Relaxed surfaces of MnNiMgF6 (P21/c)

Miller indices refer to the conventional cell with roughly a = 5.2 Å, b = 14.1 Å, c = 5.7 Å, beta = 90.1°. A slab's termination, or an adsorbate's site, needn't be the most stable one. Unless it was free, the lattice is the bulk crystal's, which may come from another functional.

A (031) slab (72 F, 12 Mg, 12 Mn and 12 Ni atoms), relaxed in r2SCAN+U:
108
Lattice="5.1844 0 0 0.0011 22.0806 0 0 0 24.1608" pbc="T T F"
F 2.252 11.162 7.235
F 0.417 14.885 7.247
F 0.355 0.102 7.254
F 2.17 3.828 7.275
F 0.158 7.492 7.357
F 2.425 18.536 7.352
Mn 3.844 10.224 7.937
F 4.722 12.234 7.938
F 3.053 1.172 7.954
Ni 3.733 3.026 8.016
F 4.653 4.836 8.041
F 2.86 8.378 8.013
Mg 4.072 14.067 8.015
F 3.161 15.87 8
F 4.892 19.389 7.986
Mn 3.945 21.257 7.954
Ni 3.815 6.629 8.113
Mg 3.918 17.664 8.139
F 0.274 2.533 8.834
F 2.351 13.569 8.797
Mg 1.216 4.317 8.91
F 2.054 6.097 8.866
F 0.429 9.751 8.86
Ni 1.386 15.346 8.897
F 0.483 17.13 8.868
F 2.183 20.791 8.899
Mn 1.279 0.695 9.013
Mg 1.179 7.93 8.979
Mn 1.314 11.738 8.998
Ni 1.405 18.955 8.979
F 2.837 3.423 9.732
F 4.925 14.465 9.722
F 4.692 7.153 9.813
F 3.028 10.759 9.815
F 3.109 18.199 9.835
F 4.746 21.805 9.84
F 0.446 4.539 10.73
F 2.175 15.605 10.729
F 2.04 8.178 10.778
F 0.499 19.219 10.789
F 2.317 0.834 10.881
F 0.306 11.887 10.872
Mn 3.905 3.61 11.522
Ni 3.782 7.445 11.55
Mn 3.883 14.654 11.528
F 4.89 1.774 11.648
F 3.049 5.601 11.613
Ni 3.807 11.047 11.61
F 2.87 12.833 11.63
F 4.709 16.653 11.642
Mg 3.983 18.473 11.556
Mg 3.971 22.066 11.612
F 4.683 9.264 11.661
F 3.132 20.297 11.695
F 2.136 3.121 12.547
F 0.295 6.948 12.513
Mg 1.216 8.737 12.548
F 2.054 10.506 12.466
F 0.477 14.15 12.518
F 2.316 17.97 12.531
F 0.503 21.539 12.5
Ni 1.403 1.278 12.611
Mn 1.28 5.112 12.638
Mg 1.203 12.33 12.605
Mn 1.303 16.148 12.633
Ni 1.379 19.756 12.55
F 2.868 7.888 13.28
F 4.88 18.915 13.289
F 3.146 0.544 13.382
F 4.739 4.183 13.43
F 4.687 11.584 13.372
F 3.012 15.198 13.432
F 0.493 1.569 14.347
F 0.44 8.998 14.32
F 2.077 12.604 14.326
F 2.159 20.044 14.345
F 2.348 5.299 14.429
F 0.261 16.338 14.438
Mn 3.906 8.028 15.148
Mg 4.006 0.792 15.182
Ni 3.782 11.847 15.181
Mn 3.872 19.065 15.163
F 3.131 2.625 15.295
Mg 3.97 4.405 15.251
F 4.911 6.189 15.326
F 3.004 10.012 15.262
F 4.703 13.673 15.293
Ni 3.8 15.456 15.264
F 4.757 21.052 15.301
F 2.836 17.234 15.364
Ni 1.37 2.093 16.048
Mg 1.268 13.139 16.022
F 2.325 0.344 16.148
F 0.532 3.886 16.119
Ni 1.452 5.696 16.145
Mg 1.115 16.735 16.145
F 2.132 7.55 16.206
Mn 1.241 9.546 16.207
F 0.295 11.414 16.175
F 2.025 14.933 16.161
F 0.464 18.569 16.223
Mn 1.342 20.579 16.224
F 5.027 1.23 16.804
F 2.761 12.267 16.808
F 3.015 4.894 16.885
F 4.83 8.62 16.907
F 4.769 15.918 16.914
F 2.934 19.641 16.926

A (131) slab (96 F, 16 Mg, 16 Mn and 16 Ni atoms), relaxed in r2SCAN+U:
144
Lattice="7.6793 0 0 2.8199 18.175 0 0 0 25.9232" pbc="T T F"
F 7.251 0.159 7.29
F 6.549 12.265 7.258
F 2.987 6.02 7.518
F 0.797 2.648 7.567
F 4.014 8.641 7.743
F 7.593 14.855 7.679
F 3.406 11.488 7.786
F 7.125 17.689 7.804
F 7.773 5.595 7.877
Mg 1.103 0.873 8.222
F 5.396 2.335 8.228
F 4.776 14.644 8.193
Mn 6.987 3.802 8.285
Ni 2.58 9.815 8.268
Mn 8.154 12.994 8.257
Mg 6.257 16.065 8.259
Ni 4.507 6.872 8.363
F 8.848 8.3 8.397
F 4.492 17.136 8.441
F 5.139 4.972 8.537
F 8.513 10.828 8.497
Ni 5.858 0.347 8.638
Mn 5.015 12.482 8.555
Mn 3.677 3.495 8.777
Mg 1.57 6.364 8.802
Mg 7.244 9.373 8.93
Ni 3.205 15.649 8.862
F 2.708 1.643 9.118
F 2.208 13.916 9.106
F 6.171 7.702 9.177
F 5.748 10.506 9.338
F 9.3 16.658 9.403
F 2.041 4.497 9.537
F 7.502 1.064 9.693
F 6.779 13.116 9.84
F 3.237 6.939 9.908
F 2.951 9.894 10.195
F 6.534 16.031 10.176
F 7.088 3.82 10.395
F 4.934 0.282 10.481
F 4.098 12.458 10.519
F 8.247 6.347 10.61
F 3.702 15.305 10.747
F 4.322 3.233 10.786
F 7.673 9.141 10.811
Mg 2.648 13.628 11.109
Mg 8.24 16.602 11.104
Mn 3.339 1.392 11.207
Ni 6.67 7.413 11.173
Mn 4.76 10.52 11.198
F 8.995 12.146 11.21
Ni 1.08 4.493 11.292
F 4.742 17.997 11.309
F 5.367 5.883 11.433
F 8.636 14.699 11.452
F 1.583 2.587 11.624
F 5.003 8.452 11.622
Mn 7.828 1.034 11.732
Ni 7.319 13.163 11.731
Ni 5.259 16.113 11.722
Mg 3.678 6.952 11.799
Mn 1.593 10.139 11.764
Mg 5.775 4.011 11.865
F 2.641 5.283 12.249
F 6.367 11.43 12.175
F 9.698 17.366 12.157
F 2.23 8.148 12.341
F 5.763 14.244 12.354
F 6.205 2.132 12.455
F 6.932 16.781 12.617
F 3.376 10.738 12.807
F 7.465 4.547 12.873
F 3.034 13.628 13.05
F 7.123 7.438 13.116
F 3.568 1.394 13.306
F 4.295 16.043 13.468
F 4.736 3.931 13.569
F 8.269 10.027 13.583
F 4.133 6.745 13.748
F 7.858 12.892 13.674
F 0.802 0.809 13.766
Mg 6.821 11.223 14.124
Mg 4.724 14.164 14.058
Ni 5.24 2.062 14.202
Ni 3.18 5.012 14.192
Mn 8.907 8.036 14.159
Mn 2.671 17.141 14.191
F 5.496 9.723 14.301
F 8.916 15.588 14.3
F 1.863 3.476 14.471
F 5.132 12.292 14.49
F 5.757 0.178 14.614
Ni 9.419 13.682 14.631
F 1.504 6.029 14.714
Mn 5.739 7.655 14.725
Mn 7.16 16.783 14.716
Mg 2.259 1.574 14.819
Mg 7.851 4.547 14.814
Ni 3.829 10.762 14.75
F 2.826 9.034 15.113
F 6.177 14.942 15.138
F 6.797 2.87 15.176
F 2.252 11.828 15.313
F 6.402 5.717 15.404
F 5.565 17.893 15.442
F 3.411 14.355 15.528
F 3.966 2.144 15.747
F 7.549 8.281 15.728
F 7.263 11.236 16.015
F 3.72 5.059 16.084
F 2.998 17.111 16.23
F 8.458 13.678 16.386
F 1.199 1.517 16.521
F 4.751 7.669 16.585
F 4.328 10.473 16.746
F 8.291 4.259 16.817
F 7.792 16.532 16.805
Mg 3.255 8.802 16.993
Ni 7.294 2.526 17.061
Mg 8.929 11.811 17.121
Mn 6.822 14.68 17.146
Ni 4.641 17.828 17.285
Mn 5.484 5.693 17.368
F 1.986 7.347 17.426
F 5.36 13.203 17.387
F 6.008 1.039 17.482
F 1.652 9.875 17.526
Ni 5.992 11.303 17.56
Mn 3.512 14.373 17.638
Mg 4.242 2.11 17.664
F 5.723 3.531 17.73
Mn 2.346 5.181 17.666
Ni 7.92 8.36 17.655
F 5.103 15.84 17.695
Mg 9.396 17.302 17.702
F 2.726 12.58 18.046
F 3.374 0.486 18.119
F 7.093 6.687 18.137
F 2.906 3.32 18.244
F 6.486 9.534 18.181
F 7.512 12.155 18.405
F 9.702 15.527 18.356
F 3.248 18.016 18.633
F 3.951 5.91 18.665

A (011) slab (48 F, 8 Mg, 8 Mn and 8 Ni atoms), relaxed in r2SCAN+U:
72
Lattice="5.1844 0 0 0.0004 15.1909 0 0 0 24.4968" pbc="T T F"
F 4.992 6.889 7.183
F 2.79 14.498 7.156
F 1.987 1.897 7.813
F 0.571 9.508 7.792
Ni 3.559 0.852 8.064
F 2.812 4.692 8.078
Mn 1.286 5.923 8.084
Mg 4.228 8.417 8.066
F 4.968 12.318 8.071
Mn 1.299 13.559 8.06
F 0.123 0.014 8.52
F 2.484 7.597 8.461
F 4.525 2.401 8.943
F 3.271 9.985 8.896
Mg 1.078 1.554 9.484
Ni 1.511 9.117 9.455
F 2.44 12.658 9.537
F 0.167 5.074 9.594
Ni 3.631 4.011 9.724
Mg 4.134 11.59 9.651
F 2.695 0.308 9.76
F 5.05 7.905 9.76
F 1.922 3.106 10.333
F 0.612 10.68 10.315
F 5.003 13.142 10.649
F 2.729 5.567 10.665
F 0.39 0.825 11.182
F 2.227 8.436 11.187
Ni 1.5 12.204 11.287
Mg 1.095 4.607 11.358
Mn 3.886 7.188 11.38
Mn 3.898 14.791 11.367
F 4.545 3.617 11.525
F 3.26 11.213 11.484
F 0.43 6.285 12.085
F 2.176 13.878 12.091
F 3.008 1.313 12.406
F 4.755 8.905 12.411
F 1.925 3.978 13.012
F 0.64 11.574 12.972
Mn 1.287 0.4 13.13
Mn 1.299 8.003 13.117
Mg 4.09 10.584 13.139
Ni 3.685 2.987 13.21
F 2.957 6.755 13.31
F 4.795 14.366 13.315
F 0.182 2.049 13.848
F 2.455 9.624 13.832
F 4.572 4.511 14.182
F 3.263 12.085 14.164
F 0.134 7.286 14.737
F 2.489 14.883 14.737
Mg 1.051 3.601 14.846
Ni 1.554 11.18 14.773
F 5.018 10.117 14.903
F 2.745 2.533 14.96
Ni 3.674 6.074 15.041
Mg 4.107 13.637 15.013
F 1.913 5.206 15.601
F 0.66 12.79 15.554
F 2.701 7.594 16.035
F 5.062 15.177 15.977
Mn 3.886 1.632 16.437
F 0.217 2.873 16.425
Mg 0.956 6.774 16.431
Mn 3.899 9.268 16.413
F 2.373 10.499 16.419
Ni 1.626 14.339 16.432
F 4.614 5.683 16.705
F 3.198 13.294 16.684
F 2.395 0.693 17.34
F 0.193 8.302 17.314

A (021) slab (72 F, 12 Mg, 12 Mn and 12 Ni atoms), relaxed in r2SCAN+U:
108
Lattice="5.1844 0 0 0.0008 18.0848 0 0 0 28.5009" pbc="T T F"
F 2.045 0.571 7.228
F 2.763 15.932 7.368
Ni 3.573 17.658 7.777
F 0.098 4.06 8.071
F 4.542 1.318 8.193
F 0.152 17 8.41
Mn 1.265 15.25 8.479
Ni 3.744 3.071 8.629
F 2.213 7.665 8.702
Mg 1.106 0.664 8.929
F 2.802 4.797 8.89
F 4.923 14.085 8.868
Mn 3.812 6.612 9.19
F 1.987 2.389 9.271
F 0.476 11.236 9.433
F 4.707 8.555 9.579
F 2.71 17.649 9.553
Mg 1.126 4.159 9.753
F 0.387 5.957 10.018
Mg 4.09 10.35 10.018
F 2.389 14.85 10.166
F 3.176 12.107 10.328
F 4.645 3.205 10.391
Mn 1.289 7.884 10.555
Mg 4.07 13.852 10.593
F 2.389 9.682 10.732
F 0.393 0.45 10.758
F 2.995 6.733 11.138
Ni 1.422 11.414 11.143
F 4.952 15.636 11.07
Mn 3.878 17.433 11.306
F 0.548 13.18 11.477
F 2.005 4.009 11.557
F 3.018 1.288 11.839
F 4.955 10.375 11.766
Ni 1.436 14.925 11.968
Ni 3.748 3.114 12.146
F 2.136 16.76 12.249
F 0.295 7.614 12.418
F 3.195 14.052 12.466
F 4.651 4.869 12.654
Mn 1.271 0.609 12.772
Ni 3.784 6.64 12.943
F 0.269 2.435 12.991
F 2.193 11.307 12.987
F 4.733 17.602 13.273
Mg 1.188 4.187 13.41
F 2.856 8.376 13.368
Mn 3.887 10.19 13.554
F 2.034 5.934 13.703
F 0.52 14.842 13.743
F 2.832 3.174 13.919
F 4.718 12.131 14.048
Mg 1.194 7.7 14.239
Mg 3.992 13.935 14.262
F 0.467 9.504 14.453
F 2.353 0.376 14.582
F 4.665 6.793 14.758
F 3.151 15.701 14.798
Mn 1.299 11.445 14.947
F 2.33 13.259 15.133
Mg 3.997 17.447 15.091
F 0.452 4.033 15.228
F 4.916 1.114 15.51
F 2.992 10.328 15.514
Ni 1.401 14.995 15.558
Mn 3.914 2.941 15.729
F 0.535 16.765 15.847
F 1.991 7.583 16.034
F 4.89 14.02 16.083
F 3.05 4.874 16.252
Ni 1.437 0.436 16.355
Ni 3.749 6.709 16.533
F 2.167 2.262 16.662
F 0.231 11.26 16.735
F 3.181 17.626 16.943
F 4.637 8.454 17.024
Mn 1.308 4.202 17.195
F 0.233 5.999 17.431
Ni 3.764 10.221 17.357
F 2.19 14.902 17.363
F 4.791 3.1 17.743
F 2.796 11.953 17.769
Mg 1.116 7.783 17.908
Mn 3.897 13.751 17.946
F 0.539 0.345 18.11
F 2.009 9.528 18.173
F 2.797 6.784 18.335
Mg 1.096 11.285 18.483
F 4.798 15.677 18.483
Mg 4.06 17.475 18.748
F 2.475 3.986 18.948
F 0.479 13.079 18.922
F 4.71 10.398 19.068
F 3.198 1.161 19.23
Mn 1.374 15.023 19.311
Mg 4.079 2.885 19.572
F 0.263 7.55 19.633
F 2.384 16.837 19.611
F 2.973 13.97 19.798
Ni 1.441 0.479 19.872
Mn 3.92 6.384 20.021
F 5.034 4.635 20.091
F 0.643 2.232 20.308
F 5.087 17.574 20.429
Ni 1.613 3.977 20.724
F 2.422 5.702 21.132
F 3.14 2.978 21.273
